Relaxed structures: Im-3m Na(110) on Pnma IrGe(101)

7 cells of Na(110) on 3 of IrGe(101), with [3-31] along [1-1-1]; the film is strained by +4.0% and −1.0% in the plane and −1.3% along its normal. The learned potential PET-MAD placed the film on the substrate, for up to three pairs of terminations. DFT then relaxed up to 6 Å on each side of the interface, with the rest of the substrate held and the rest of the film rigid, and the same atoms of each slab alone.

The interface (Ge36Ir36Na28), relaxed in r2SCAN+rVV10:
100
Lattice="3.5508 8.3684 0 -10.6524 0 0 0 0 35.84" pbc="T T F"
Ge -6.224 4.125 6.879
Ge -2.673 4.125 6.879
Ge 0.878 4.125 6.879
Ge -9.77 0.563 7.411
Ge -6.219 0.563 7.411
Ge -2.669 0.563 7.411
Ir -7.997 2.366 7.574
Ir -4.447 2.366 7.574
Ir -0.896 2.366 7.574
Ir -6.216 6.476 7.726
Ir -2.666 6.476 7.726
Ir 0.885 6.476 7.726
Ir -7.993 -0.001 9.22
Ir -4.442 -0.001 9.22
Ir -0.891 -0.001 9.22
Ir -6.216 4.107 9.324
Ir -2.665 4.107 9.324
Ir 0.886 4.107 9.324
Ge -7.991 5.872 9.319
Ge -4.44 5.872 9.319
Ge -0.889 5.872 9.319
Ge -7.989 2.381 10.017
Ge -4.438 2.381 10.017
Ge -0.887 2.381 10.017
Ge -9.767 0.283 10.944
Ge -6.217 0.283 10.944
Ge -2.666 0.283 10.944
Ge -6.212 5.189 11.6
Ge -2.662 5.189 11.6
Ge 0.889 5.189 11.6
Ir -6.212 2.697 11.724
Ir -2.662 2.697 11.724
Ir 0.889 2.697 11.724
Ir -4.437 6.907 11.676
Ir -0.887 6.907 11.676
Ir 2.664 6.907 11.676
Ir -9.771 0.476 13.448
Ir -6.214 0.453 13.438
Ir -2.662 0.452 13.449
Ir -8.011 4.684 13.386
Ir -4.444 4.672 13.375
Ir -0.88 4.678 13.391
Ge -7.992 2.187 13.527
Ge -4.441 2.179 13.503
Ge -0.894 2.187 13.511
Ge -4.434 7.093 14.151
Ge -0.874 7.089 14.179
Ge 2.668 7.095 14.178
Ge 0.893 4.94 15.14
Ge -6.214 4.972 15.074
Ge -2.677 4.958 15.087
Ge -6.177 1.445 15.809
Ge -2.682 1.458 15.804
Ir -7.954 3.232 15.793
Ir -4.441 3.207 15.779
Ir -0.918 3.25 15.798
Ge -9.782 1.499 15.864
Ir -2.677 7.34 15.866
Ir 0.901 7.343 15.903
Ir -6.186 7.387 15.859
Ir -7.945 0.935 17.452
Ir -4.404 0.871 17.515
Ir -0.979 0.992 17.527
Ir -6.192 5.064 17.54
Ir -2.824 5.015 17.567
Ir 1.025 5.077 17.633
Ge -0.937 6.721 17.632
Ge -4.452 6.884 17.732
Ge 2.748 6.907 17.66
Ge -7.928 3.309 18.247
Ge -4.546 3.282 18.225
Ge -0.862 3.478 18.21
Na -9.76 0.528 19.713
Na 0.871 7.543 19.724
Na -6.216 1.105 19.821
Na -2.628 2.175 20.023
Na -2.499 5.847 20.278
Na -6.195 5.089 20.367
Na 0.899 4.104 20.506
Na -4.387 0.17 23.118
Na -4.454 7.391 23.136
Na -0.769 1.466 23.163
Na -7.825 2.636 23.182
Na -4.31 3.776 23.194
Na 2.61 6.285 23.217
Na -0.878 5.03 23.384
Na -9.7 0.257 26.079
Na -6.149 1.452 26.079
Na -2.598 2.648 26.079
Na 0.953 3.843 26.079
Na -6.149 5.039 26.079
Na -2.598 6.234 26.079
Na 0.953 7.43 26.079
Na -4.373 0.261 28.995
Na -0.823 1.456 28.995
Na -7.924 2.652 28.995
Na -4.373 3.847 28.995
Na -0.823 5.043 28.995
Na -7.924 6.238 28.995
Na -4.373 7.434 28.995

The strained slab of Im-3m Na(110) alone (Na28), relaxed in r2SCAN+rVV10:
28
Lattice="3.5508 8.3684 0 -10.6524 0 0 0 0 22.4" pbc="T T F"
Na 0.972 3.857 6.849
Na -6.14 5.047 6.849
Na -9.701 0.268 6.851
Na -6.145 1.462 6.854
Na -2.589 2.656 6.86
Na -2.597 6.251 6.865
Na 0.952 7.448 6.852
Na -4.375 0.266 9.722
Na -0.825 1.457 9.723
Na -7.923 2.658 9.718
Na -4.37 3.856 9.718
Na -0.817 5.044 9.714
Na -7.924 6.243 9.713
Na -4.379 7.446 9.72
Na -9.696 0.272 12.635
Na -6.145 1.467 12.635
Na -2.594 2.663 12.635
Na 0.956 3.858 12.635
Na -6.145 5.054 12.635
Na -2.594 6.249 12.635
Na 0.956 7.445 12.635
Na -4.37 0.276 15.551
Na -0.819 1.471 15.551
Na -7.92 2.667 15.551
Na -4.37 3.862 15.551
Na -0.819 5.058 15.551
Na -7.92 6.253 15.551
Na -4.37 7.449 15.551
